Relaxed crystal structures

NbP2S8 (P-4n2), relaxed in HSE06:
{"group": "P-4n2", "cell": {"a": 12.087, "c": 7.901}, "sites": [["Nb", "4f", 0.0832, 0.4168, 0.25], ["P", "8i", 0.0748, 0.1739, 0.0752], ["S", "8i", 0.0087, 0.7776, 0.2802], ["S", "8i", 0.0209, 0.852, 0.8548], ["S", "8i", 0.0581, 0.5593, 0.4749], ["S", "8i", 0.1839, 0.2899, 0.0168]]}

NbRuP (F-43m), relaxed in HSE06:
{"group": "F-43m", "cell": {"a": 5.785}, "sites": [["Nb", "4a", 0, 0, 0], ["P", "4b", 0.5, 0.5, 0.5], ["Ru", "4c", 0.25, 0.25, 0.25]]}

Li3Sr2NbP4 (P-3m1), relaxed in HSE06:
{"group": "P-3m1", "cell": {"a": 8.444, "c": 7.153}, "sites": [["Sr", "1a", 0, 0, 0], ["Sr", "3e", 0.5, 0, 0], ["Li", "6i", 0.1646, 0.8354, 0.6198], ["Nb", "2d", "1/3", "2/3", 0.3802], ["P", "2d", "1/3", "2/3", 0.7087], ["P", "6i", 0.1777, 0.8223, 0.268]]}

Na3Ba2NbP4 (P-3m1), relaxed in HSE06:
{"group": "P-3m1", "cell": {"a": 9.142, "c": 7.663}, "sites": [["Ba", "1a", 0, 0, 0], ["Ba", "3e", 0.5, 0, 0], ["Na", "6i", 0.1623, 0.8377, 0.624], ["Nb", "2d", "1/3", "2/3", 0.3742], ["P", "2d", "1/3", "2/3", 0.684], ["P", "6i", 0.1893, 0.8107, 0.2565]]}

Na3Ba2NbP4 (Cmc21), relaxed in HSE06:
{"group": "Cmc2_1", "cell": {"a": 9.247, "b": 14.111, "c": 8.718}, "sites": [["Nb", "4a", 0, 0.3499, 0.25], ["P", "4a", 0, 0.2884, 0.509], ["P", "4a", 0, 0.2188, 0.0727], ["P", "8b", 0.2858, 0.9369, 0.1997], ["Na", "4a", 0, 0.1306, 0.7244], ["Na", "8b", 0.247, 0.9106, 0.5066], ["Ba", "8b", 0.7654, 0.6641, 0.3689]]}

Na5SrNbP4 (Cmc21), relaxed in HSE06:
{"group": "Cmc2_1", "cell": {"a": 9.216, "b": 16.191, "c": 7.398}, "sites": [["Nb", "4a", 0, 0.3313, 0.25], ["P", "4a", 0, 0.3376, 0.5723], ["P", "4a", 0, 0.194, 0.1495], ["P", "8b", 0.29, 0.906, 0.146], ["Na", "4a", 0, 0.1503, 0.5341], ["Na", "8b", 0.2061, 0.923, 0.5276], ["Na", "8b", 0.7995, 0.7336, 0.3624], ["Sr", "4a", 0, 0.5318, 0.358]]}

Li5MgNbP4 (P-42m), relaxed in HSE06:
{"group": "P-42m", "cell": {"a": 5.83, "c": 5.73}, "sites": [["Nb", "1a", 0, 0, 0], ["Mg", "1b", 0.5, 0.5, 0.5], ["Li", "1d", 0.5, 0.5, 0], ["Li", "2e", 0.5, 0, 0], ["Li", "2f", 0.5, 0, 0.5], ["P", "4n", 0.2384, 0.2384, 0.2379]]}

Li3Ba2NbP4 (P-3m1), relaxed in HSE06:
{"group": "P-3m1", "cell": {"a": 8.64, "c": 7.491}, "sites": [["Ba", "1a", 0, 0, 0], ["Ba", "3e", 0.5, 0, 0], ["Li", "6i", 0.1658, 0.8342, 0.6136], ["Nb", "2d", "1/3", "2/3", 0.3876], ["P", "2d", "1/3", "2/3", 0.7011], ["P", "6i", 0.1804, 0.8196, 0.2801]]}

Li3Sr2NbP4 (P-3m1), relaxed in r2SCAN:
{"group": "P-3m1", "cell": {"a": 8.472, "c": 7.17}, "sites": [["Sr", "1a", 0, 0, 0], ["Sr", "3e", 0.5, 0, 0], ["Li", "6i", 0.1643, 0.8357, 0.6205], ["Nb", "2d", "1/3", "2/3", 0.3804], ["P", "2d", "1/3", "2/3", 0.7099], ["P", "6i", 0.1776, 0.8224, 0.2675]]}

Li3Ca2NbP4 (P-3m1), relaxed in r2SCAN:
{"group": "P-3m1", "cell": {"a": 8.28, "c": 6.881}, "sites": [["Ca", "1a", 0, 0, 0], ["Ca", "3e", 0.5, 0, 0], ["Li", "6i", 0.1634, 0.8366, 0.6264], ["Nb", "2d", "1/3", "2/3", 0.374], ["P", "2d", "1/3", "2/3", 0.7178], ["P", "6i", 0.1755, 0.8245, 0.2544]]}

Na6BaCa3Nb2P8 (P-3m1), relaxed in HSE06:
{"group": "P-3m1", "cell": {"a": 8.954, "c": 7.083}, "sites": [["Ba", "1a", 0, 0, 0], ["Ca", "3e", 0.5, 0, 0], ["Na", "6i", 0.1621, 0.8379, 0.6344], ["Nb", "2d", "1/3", "2/3", 0.36], ["P", "2d", "1/3", "2/3", 0.6951], ["P", "6i", 0.1886, 0.8114, 0.2307]]}

Rb4NbInP4 (I222), relaxed in r2SCAN:
{"group": "I222", "cell": {"a": 7.576, "b": 13.672, "c": 6.311}, "sites": [["Nb", "2a", 0, 0, 0], ["In", "2c", 0, 0, 0.5], ["P", "8k", 0.1831, 0.099, 0.2289], ["Rb", "8k", 0.1469, 0.3501, 0.2391]]}

Cs4NbInP4 (I222), relaxed in HSE06:
{"group": "I222", "cell": {"a": 7.986, "b": 14.321, "c": 6.361}, "sites": [["Nb", "2a", 0, 0, 0], ["In", "2c", 0, 0, 0.5], ["P", "8k", 0.1724, 0.094, 0.2277], ["Cs", "8k", 0.1525, 0.3495, 0.2399]]}

Cs4NbInP4 (P21212), relaxed in r2SCAN:
{"group": "P2_12_12", "cell": {"a": 7.88, "b": 14.089, "c": 6.331}, "sites": [["Nb", "2a", 0, 0, 0.1943], ["In", "2a", 0, 0, 0.6958], ["P", "4c", 0.1271, 0.1182, 0.4222], ["P", "4c", 0.7884, 0.0699, 0.9674], ["Cs", "4c", 0.1204, 0.3716, 0.5377], ["Cs", "4c", 0.8421, 0.3208, 0.0606]]}
